Relaxed structures: P63/mmc Er(0001) on P63/mmc Mg(0001)

7 cells of Er(0001) on 9 of Mg(0001), with [41-50] along [11-20]; the film is strained by −0.2% and −0.2% in the plane and +0.2% along its normal. The learned potential PET-MAD placed the film on the substrate, for up to three pairs of terminations. DFT then relaxed up to 6 Å on each side of the interface, with the rest of the substrate held and the rest of the film rigid, and the same atoms of each slab alone.

The interface (Er35Mg45), relaxed in r2SCAN+rVV10:
80
Lattice="9.4253 0 0 -4.7126 8.1625 0 0 0 38.4" pbc="T T F"
Mg 1.571 0.907 6.836
Mg 4.713 0.907 6.836
Mg 7.855 0.907 6.836
Mg 0 3.628 6.836
Mg 3.142 3.628 6.836
Mg 6.284 3.628 6.836
Mg -1.571 6.349 6.836
Mg 1.571 6.349 6.836
Mg 4.713 6.349 6.836
Mg 0.001 1.813 9.452
Mg 3.143 1.813 9.452
Mg 6.285 1.813 9.452
Mg -1.57 4.534 9.452
Mg 1.572 4.534 9.452
Mg 4.714 4.534 9.452
Mg -3.14 7.255 9.452
Mg 0.001 7.255 9.452
Mg 3.143 7.255 9.452
Mg 1.571 0.907 12.05
Mg 4.713 0.907 12.05
Mg 7.854 0.907 12.05
Mg 0 3.628 12.05
Mg 3.142 3.628 12.05
Mg 6.284 3.628 12.05
Mg -1.571 6.349 12.05
Mg 1.571 6.349 12.05
Mg 4.713 6.349 12.05
Mg 0.039 1.788 14.629
Mg 3.209 1.85 14.612
Mg 6.281 1.808 14.644
Mg -1.564 4.451 14.633
Mg 4.717 4.572 14.648
Mg -3.142 7.243 14.557
Mg -0.043 7.224 14.649
Mg 3.074 7.288 14.619
Mg 1.583 4.531 14.68
Mg 1.799 0.866 17.076
Mg -1.727 6.151 17.137
Mg 4.596 6.553 17.115
Mg 4.803 0.767 17.276
Mg 7.941 1.072 17.267
Mg 0.079 3.595 17.314
Mg 6.131 3.612 17.292
Mg 3.157 3.668 17.318
Mg 1.506 6.313 17.316
Er 0.886 1.061 20.036
Er 5.053 5.618 20.045
Er 4.352 2.247 20.097
Er -1.691 3.379 20.094
Er 1.64 4.545 20.141
Er -0.983 6.961 20.057
Er 2.3 8.014 20.08
Er 2.97 0.67 22.801
Er 6.357 1.813 22.832
Er 0.291 2.967 22.828
Er 3.677 4.152 22.835
Er -2.388 5.327 22.802
Er 0.952 6.484 22.836
Er 4.327 7.627 22.787
Er 0.968 1.06 25.568
Er 4.335 2.226 25.568
Er -1.724 3.392 25.568
Er 1.642 4.558 25.568
Er 5.008 5.724 25.568
Er -1.051 6.891 25.568
Er 2.315 8.057 25.568
Er 2.993 0.667 28.462
Er 6.359 1.833 28.462
Er 0.3 2.999 28.462
Er 3.666 4.165 28.462
Er -2.393 5.331 28.462
Er 0.973 6.497 28.462
Er 4.34 7.664 28.462
Er 0.981 1.054 31.238
Er 4.347 2.22 31.238
Er -1.712 3.386 31.238
Er 1.654 4.552 31.238
Er 5.021 5.718 31.238
Er -1.039 6.884 31.238
Er 2.328 8.05 31.238

The strained slab of P63/mmc Er(0001) alone (Er35), relaxed in r2SCAN+rVV10:
35
Lattice="9.4253 0 0 -4.7126 8.1625 0 0 0 25.6" pbc="T T F"
Er 0.968 1.037 7.298
Er 4.333 2.201 7.301
Er -1.726 3.367 7.306
Er 1.642 4.534 7.304
Er 5.007 5.699 7.302
Er -1.053 6.866 7.31
Er 2.314 8.032 7.3
Er 2.98 0.657 10.025
Er 6.347 1.821 10.024
Er 0.289 2.989 10.024
Er 3.655 4.154 10.025
Er -2.405 5.32 10.027
Er 0.962 6.487 10.025
Er 4.328 7.653 10.022
Er 0.975 1.049 12.813
Er 4.341 2.215 12.813
Er -1.718 3.381 12.813
Er 1.648 4.548 12.813
Er 5.014 5.714 12.813
Er -1.045 6.88 12.813
Er 2.321 8.046 12.813
Er 3 0.656 15.707
Er 6.366 1.822 15.707
Er 0.307 2.989 15.707
Er 3.673 4.155 15.707
Er -2.386 5.321 15.707
Er 0.98 6.487 15.707
Er 4.346 7.653 15.707
Er 0.988 1.043 18.483
Er 4.354 2.209 18.483
Er -1.705 3.375 18.483
Er 1.661 4.541 18.483
Er 5.027 5.707 18.483
Er -1.032 6.873 18.483
Er 2.334 8.039 18.483
